Relaxed structures from a DFT study of Ti(OMe)4 adsorbed on amorphous Al2O3 with 7.2 OH per nm²

They can include metastable forms and reference structures, such as a clean host or a free molecule. Learned potentials proposed many of the starting structures, and made any amorphous part.

A slab (Al36C4H26O65Ti), relaxed in r2SCAN+rVV10 with the first 52 atoms held:
132
Lattice="10.3634 0 0 -0.0736 10.699 0 0 0 36" pbc="T T F"
H 0.559 4.656 5
H 9.607 0.713 5.199
H 5.632 10.403 5.731
O 0.467 5.129 5.829
O 9.748 10.666 5.761
H 9.216 6.821 6.071
O 5.081 10.394 6.52
H 5.85 3.325 6.611
H 1.074 0.032 6.696
O 8.667 6.339 6.703
O 9.895 2.857 6.856
O 7.309 9.059 6.923
O 7.394 1.112 7.008
O 5.21 2.731 7.013
O 2.407 3.369 7.13
Al 9.449 4.684 7.081
Al 1.776 5.05 7.104
O 2.843 6.349 7.106
Al 8.641 10.293 7.097
O 1.708 0.529 7.281
Al 1.059 2.227 7.485
Al 5.694 1.061 7.626
O 7.882 4.029 7.639
O 9.609 8.793 7.656
Al 8.473 2.212 7.85
Al 5.698 9.097 7.78
Al 8.071 7.673 7.858
O 3.776 9.044 8.201
Al 3.864 3.176 8.336
O 0.419 4.942 8.326
O 9.387 0.712 8.424
Al 3.141 7.388 8.432
O 4.031 1.361 8.509
O 6.329 7.542 8.528
Al 2.936 10.63 8.5
O 5.972 10.427 8.972
Al 6.879 4.149 9.114
O 0.801 2.328 9.245
O 5.134 4.168 9.174
Al 10.305 8.272 9.16
O 1.593 7.613 9.329
O 9.011 7.104 9.36
O 7.605 2.534 9.503
O 2.728 4.054 9.619
Al 0.226 0.58 9.739
O 4.096 6.629 9.674
Al 0.954 4.024 9.782
O 1.936 10.629 9.955
O 7.274 5.504 10.122
Al 5.875 6.843 10.183
O 9.971 9.604 10.252
Al 4.009 4.947 10.604
Al 5.898 10.115 10.64
Al 8.882 5.942 10.72
O 10.039 4.547 10.951
Al 8.014 1.829 11.095
Al 1.992 7.267 11.074
O 9.737 1.325 11.218
O 6.37 8.436 11.2
O 4.391 10.527 11.484
O 6.892 0.555 11.579
O 2.472 5.644 11.551
O 5.261 5.946 11.627
O 0.277 7.433 11.659
Al 2.555 10.393 11.677
O 4.516 3.572 11.76
Al 10.097 9.134 11.895
O 2.746 8.537 12.036
O 7.634 3.135 12.21
O 2.297 1.433 12.31
O 8.608 5.954 12.537
O 0.891 10.224 12.524
Al 0.406 1.204 12.711
Al 3.486 2.587 12.807
Al 5.998 3.334 12.789
Al 9.599 4.388 12.822
Al 7.074 8.467 12.878
Al 5.348 0.216 13.023
O 8.816 8.644 12.956
O 0.255 2.925 13.329
Al 2.264 5.344 13.292
Al 5.14 6.133 13.323
O 5.064 1.892 13.447
Al 9.973 7.03 13.42
O 0.547 5.495 13.53
H 1.169 3.26 13.661
O 2.642 3.736 13.797
O 3.497 6.575 13.815
O 6.497 7.119 13.843
O 6.61 9.963 13.779
Al 2.862 8.325 13.899
O 3.877 9.985 13.892
O 9.463 0.891 13.964
O 5.915 4.652 14.053
O 1.02 8.042 14.149
O 8.633 4.155 14.396
Al 7.632 5.676 14.444
Al 8.039 10.656 14.621
Al 9.155 2.5 14.852
H 3.901 10.016 14.866
O 8.981 6.844 14.953
H 0.915 8.213 15.093
O 7.594 1.56 15.289
H 8.728 7.716 15.329
H 6.735 1.906 15.615
O 3.051 8.525 15.683
O 8.464 9.448 15.809
H 3.499 1.653 15.923
O 5.32 2.619 16.08
H 3.412 7.77 16.15
O 10.175 2.497 16.249
O 6.912 5.591 16.183
H 2.033 4.185 16.3
Ti 5.346 4.433 16.329
O 3.786 5.272 16.322
H 1.857 5.956 16.265
H 9.066 9.733 16.5
H 4.84 0.683 16.589
C 4.382 1.678 16.568
H 10.248 3.312 16.744
C 2.432 5.126 16.688
H 7.017 7.563 16.816
C 7.238 6.561 17.189
H 8.301 6.492 17.42
H 4.067 1.936 17.585
H 2.346 5.152 17.779
O 5.523 4.281 18.133
H 6.648 6.359 18.081
H 6.484 2.477 18.459
H 7.498 3.919 18.638
C 6.492 3.516 18.808
H 6.285 3.534 19.88

A slab (Al36C4H26O65Ti), relaxed in r2SCAN+rVV10 with the first 52 atoms held:
132
Lattice="10.3634 0 0 -0.0736 10.699 0 0 0 36" pbc="T T F"
H 0.559 4.656 5
H 9.607 0.713 5.199
H 5.632 10.403 5.731
O 0.467 5.129 5.829
O 9.748 10.666 5.761
H 9.216 6.821 6.071
O 5.081 10.394 6.52
H 5.85 3.325 6.611
H 1.074 0.032 6.696
O 8.667 6.339 6.703
O 9.895 2.857 6.856
O 7.309 9.059 6.923
O 7.394 1.112 7.008
O 5.21 2.731 7.013
O 2.407 3.369 7.13
Al 9.449 4.684 7.081
Al 1.776 5.05 7.104
O 2.843 6.349 7.106
Al 8.641 10.293 7.097
O 1.708 0.529 7.281
Al 1.059 2.227 7.485
Al 5.694 1.061 7.626
O 7.882 4.029 7.639
O 9.609 8.793 7.656
Al 8.473 2.212 7.85
Al 5.698 9.097 7.78
Al 8.071 7.673 7.858
O 3.776 9.044 8.201
Al 3.864 3.176 8.336
O 0.419 4.942 8.326
O 9.387 0.712 8.424
Al 3.141 7.388 8.432
O 4.031 1.361 8.509
O 6.329 7.542 8.528
Al 2.936 10.63 8.5
O 5.972 10.427 8.972
Al 6.879 4.149 9.114
O 0.801 2.328 9.245
O 5.134 4.168 9.174
Al 10.305 8.272 9.16
O 1.593 7.613 9.329
O 9.011 7.104 9.36
O 7.605 2.534 9.503
O 2.728 4.054 9.619
Al 0.226 0.58 9.739
O 4.096 6.629 9.674
Al 0.954 4.024 9.782
O 1.936 10.629 9.955
O 7.274 5.504 10.122
Al 5.875 6.843 10.183
O 9.971 9.604 10.252
Al 4.009 4.947 10.604
Al 5.899 10.127 10.644
Al 8.884 5.942 10.721
O 10.034 4.538 10.944
Al 8.037 1.824 11.085
Al 2.001 7.261 11.075
O 9.757 1.321 11.215
O 6.373 8.448 11.196
O 4.394 10.535 11.5
O 6.889 0.582 11.566
O 2.477 5.641 11.565
O 5.236 5.967 11.615
O 0.275 7.419 11.648
Al 2.559 10.385 11.684
O 4.528 3.547 11.752
Al 10.093 9.119 11.894
O 2.753 8.525 12.054
O 7.702 3.131 12.213
O 2.315 1.418 12.336
O 8.598 5.937 12.544
O 0.891 10.207 12.527
Al 0.414 1.186 12.711
Al 3.506 2.585 12.832
Al 6.036 3.334 12.756
Al 9.577 4.346 12.804
Al 7.064 8.471 12.879
Al 5.34 0.225 13.043
O 8.816 8.606 12.954
O 0.265 2.897 13.349
Al 2.254 5.342 13.306
Al 5.144 6.124 13.319
Al 9.976 6.997 13.402
O 5.096 1.91 13.503
O 0.53 5.462 13.503
H 1.199 3.252 13.639
O 2.619 3.724 13.799
O 6.485 7.136 13.845
O 6.622 9.986 13.761
O 9.429 0.879 13.93
O 6.018 4.68 13.9
O 3.501 6.539 13.87
Al 2.862 8.311 13.923
O 3.889 9.979 13.911
O 1.019 7.987 14.148
O 8.675 4.143 14.416
Al 7.556 5.612 14.377
Al 8.051 10.628 14.629
Al 9.21 2.489 14.845
H 3.904 10.032 14.883
O 8.966 6.842 14.98
H 0.923 8.066 15.107
H 8.643 7.764 15.244
O 7.662 1.533 15.389
O 3.046 8.567 15.684
O 8.414 9.325 15.711
H 6.835 1.843 15.756
H 2.151 4.563 16.235
O 7.288 5.614 16.219
O 10.172 2.468 16.278
H 0.67 2.884 16.273
H 3.023 7.81 16.269
H 5.31 5.075 16.441
H 8.913 9.376 16.528
O 0.602 5.861 16.628
H 6.481 3.805 16.845
C 6.285 4.883 16.896
Ti 9.175 5.941 16.944
C 1.689 5.102 17.073
H 2.45 5.759 17.513
H 1.384 4.38 17.84
O 8.956 7.515 17.821
H 6.257 5.177 17.948
H 6.953 8.002 17.99
O 8.954 4.738 18.227
H 9.15 2.708 18.331
C 7.835 7.833 18.617
C 8.758 3.539 18.922
H 7.691 3.388 19.116
H 8.047 8.745 19.182
H 7.621 7.027 19.329
H 9.278 3.587 19.884

A slab (Al36C4H26O65Ti), relaxed in r2SCAN+rVV10 with the first 52 atoms held:
132
Lattice="10.3634 0 0 -0.0736 10.699 0 0 0 36" pbc="T T F"
H 0.559 4.656 5
H 9.607 0.713 5.199
H 5.632 10.403 5.731
O 0.467 5.129 5.829
O 9.748 10.666 5.761
H 9.216 6.821 6.071
O 5.081 10.394 6.52
H 5.85 3.325 6.611
H 1.074 0.032 6.696
O 8.667 6.339 6.703
O 9.895 2.857 6.856
O 7.309 9.059 6.923
O 7.394 1.112 7.008
O 5.21 2.731 7.013
O 2.407 3.369 7.13
Al 9.449 4.684 7.081
Al 1.776 5.05 7.104
O 2.843 6.349 7.106
Al 8.641 10.293 7.097
O 1.708 0.529 7.281
Al 1.059 2.227 7.485
Al 5.694 1.061 7.626
O 7.882 4.029 7.639
O 9.609 8.793 7.656
Al 8.473 2.212 7.85
Al 5.698 9.097 7.78
Al 8.071 7.673 7.858
O 3.776 9.044 8.201
Al 3.864 3.176 8.336
O 0.419 4.942 8.326
O 9.387 0.712 8.424
Al 3.141 7.388 8.432
O 4.031 1.361 8.509
O 6.329 7.542 8.528
Al 2.936 10.63 8.5
O 5.972 10.427 8.972
Al 6.879 4.149 9.114
O 0.801 2.328 9.245
O 5.134 4.168 9.174
Al 10.305 8.272 9.16
O 1.593 7.613 9.329
O 9.011 7.104 9.36
O 7.605 2.534 9.503
O 2.728 4.054 9.619
Al 0.226 0.58 9.739
O 4.096 6.629 9.674
Al 0.954 4.024 9.782
O 1.936 10.629 9.955
O 7.274 5.504 10.122
Al 5.875 6.843 10.183
O 9.971 9.604 10.252
Al 4.009 4.947 10.604
Al 8.887 5.933 10.697
Al 5.919 10.134 10.658
O 10.057 4.551 10.957
Al 8.044 1.805 11.074
Al 1.981 7.265 11.079
O 9.78 1.348 11.211
O 6.349 8.429 11.185
O 7.05 0.463 11.524
O 4.411 10.529 11.541
O 2.466 5.645 11.566
O 5.231 5.955 11.613
O 0.268 7.438 11.684
Al 2.547 10.387 11.707
O 4.512 3.556 11.772
Al 10.068 9.137 11.896
O 2.739 8.519 12.062
O 7.621 3.086 12.189
O 2.292 1.429 12.321
O 8.613 5.934 12.504
O 0.868 10.216 12.543
Al 0.396 1.202 12.717
Al 3.472 2.593 12.82
Al 6.004 3.297 12.791
Al 9.676 4.373 12.81
Al 7.036 8.513 12.855
O 8.787 8.635 12.956
Al 5.17 0.163 13.17
Al 2.258 5.352 13.306
Al 5.124 6.122 13.311
O 0.287 2.914 13.355
O 5.028 1.884 13.512
O 0.543 5.518 13.547
Al 9.966 7.058 13.47
H 1.223 3.248 13.677
O 2.617 3.74 13.801
O 6.474 7.14 13.791
O 6.52 9.974 13.79
O 9.391 0.913 13.941
O 6.039 4.7 13.912
O 3.49 6.557 13.871
Al 2.806 8.32 13.924
O 3.641 10.035 13.939
Al 7.632 5.637 14.073
O 0.989 8.044 14.234
O 8.642 4.152 14.331
Al 7.988 10.648 14.619
Al 9.114 2.512 14.833
O 8.835 6.759 14.933
H 3.421 10.418 14.862
H 0.809 8.222 15.198
O 7.539 1.574 15.29
H 8.518 7.618 15.294
O 3.12 8.349 15.744
O 8.416 9.428 15.766
H 3.731 2.099 15.898
H 6.918 1.777 15.99
H 3.421 7.508 16.095
O 3.032 0.192 16.241
H 1.97 1.975 16.152
H 9.301 9.469 16.161
O 10.044 2.577 16.289
C 2.944 1.593 16.467
H -0.005 3.447 16.539
O 0.619 8.682 16.805
Ti 2.285 9.481 17.309
H 3.077 1.814 17.529
H 0.463 6.712 17.451
H 9.342 7.679 17.56
C 0.065 7.707 17.68
H 0.229 1.354 18.238
O 3.353 8.525 18.424
O 1.503 10.526 18.549
H 9.812 10.474 18.612
H 0.293 7.946 18.725
C 0.354 0.452 18.843
C 3.619 8.573 19.802
H 0.316 0.708 19.906
H 4.666 8.839 19.973
H 3.436 7.59 20.247
H 2.979 9.311 20.297

A slab (Al36C4H26O65Ti), relaxed in r2SCAN+rVV10 with the first 52 atoms held:
132
Lattice="10.3634 0 0 -0.0736 10.699 0 0 0 36" pbc="T T F"
H 0.559 4.656 5
H 9.607 0.713 5.199
H 5.632 10.403 5.731
O 0.467 5.129 5.829
O 9.748 10.666 5.761
H 9.216 6.821 6.071
O 5.081 10.394 6.52
H 5.85 3.325 6.611
H 1.074 0.032 6.696
O 8.667 6.339 6.703
O 9.895 2.857 6.856
O 7.309 9.059 6.923
O 7.394 1.112 7.008
O 5.21 2.731 7.013
O 2.407 3.369 7.13
Al 9.449 4.684 7.081
Al 1.776 5.05 7.104
O 2.843 6.349 7.106
Al 8.641 10.293 7.097
O 1.708 0.529 7.281
Al 1.059 2.227 7.485
Al 5.694 1.061 7.626
O 7.882 4.029 7.639
O 9.609 8.793 7.656
Al 8.473 2.212 7.85
Al 5.698 9.097 7.78
Al 8.071 7.673 7.858
O 3.776 9.044 8.201
Al 3.864 3.176 8.336
O 0.419 4.942 8.326
O 9.387 0.712 8.424
Al 3.141 7.388 8.432
O 4.031 1.361 8.509
O 6.329 7.542 8.528
Al 2.936 10.63 8.5
O 5.972 10.427 8.972
Al 6.879 4.149 9.114
O 0.801 2.328 9.245
O 5.134 4.168 9.174
Al 10.305 8.272 9.16
O 1.593 7.613 9.329
O 9.011 7.104 9.36
O 7.605 2.534 9.503
O 2.728 4.054 9.619
Al 0.226 0.58 9.739
O 4.096 6.629 9.674
Al 0.954 4.024 9.782
O 1.936 10.629 9.955
O 7.274 5.504 10.122
Al 5.875 6.843 10.183
O 9.971 9.604 10.252
Al 4.009 4.947 10.604
Al 5.899 10.127 10.644
Al 8.884 5.941 10.721
O 10.034 4.537 10.945
Al 8.037 1.824 11.084
Al 2.001 7.261 11.075
O 9.757 1.322 11.215
O 6.371 8.447 11.197
O 4.393 10.537 11.499
O 6.89 0.582 11.564
O 2.48 5.642 11.567
O 5.237 5.965 11.616
O 0.275 7.421 11.647
Al 2.558 10.387 11.683
O 4.528 3.548 11.755
Al 10.093 9.121 11.894
O 2.753 8.526 12.051
O 7.699 3.132 12.209
O 2.317 1.421 12.338
O 8.6 5.938 12.544
O 0.891 10.209 12.526
Al 0.413 1.187 12.713
Al 3.506 2.587 12.836
Al 6.037 3.339 12.756
Al 9.577 4.345 12.805
Al 7.061 8.47 12.879
Al 5.336 0.227 13.041
O 8.813 8.614 12.953
Al 2.256 5.343 13.309
Al 5.147 6.123 13.32
O 0.265 2.896 13.354
Al 9.98 6.995 13.399
O 5.098 1.912 13.507
O 0.531 5.46 13.501
H 1.195 3.252 13.645
O 2.625 3.727 13.806
O 6.487 7.135 13.849
O 6.614 9.987 13.755
O 9.425 0.879 13.93
O 6.02 4.681 13.909
O 3.504 6.542 13.873
Al 2.859 8.312 13.918
O 3.882 9.981 13.911
O 1.019 7.992 14.142
O 8.668 4.136 14.409
Al 7.563 5.612 14.386
Al 8.051 10.617 14.623
Al 9.194 2.482 14.85
H 3.899 10.021 14.884
O 8.971 6.852 14.974
H 0.928 8.076 15.102
H 8.665 7.799 15.216
O 7.65 1.513 15.399
H 6.788 1.837 15.663
O 3.023 8.554 15.69
O 8.454 9.293 15.662
O 7.325 5.617 16.238
H 3.192 7.779 16.225
O 10.14 2.465 16.293
H 0.625 2.906 16.301
H 2.139 4.497 16.257
H 5.386 4.954 16.462
O 0.608 5.83 16.584
H 8.632 9.249 16.604
H 6.637 3.788 16.943
C 6.364 4.85 16.938
Ti 9.198 6.017 16.941
C 1.683 5.078 17.069
H 2.453 5.742 17.48
O 9.139 7.623 17.8
H 1.361 4.395 17.865
H 6.301 5.193 17.973
H 9.159 2.819 18.35
O 9.057 4.861 18.281
H 0.686 8.185 18.363
C 10.048 8.059 18.788
C 8.885 3.663 18.987
H 9.711 9.021 19.185
H 7.842 3.567 19.309
H 10.098 7.339 19.612
H 9.519 3.671 19.879
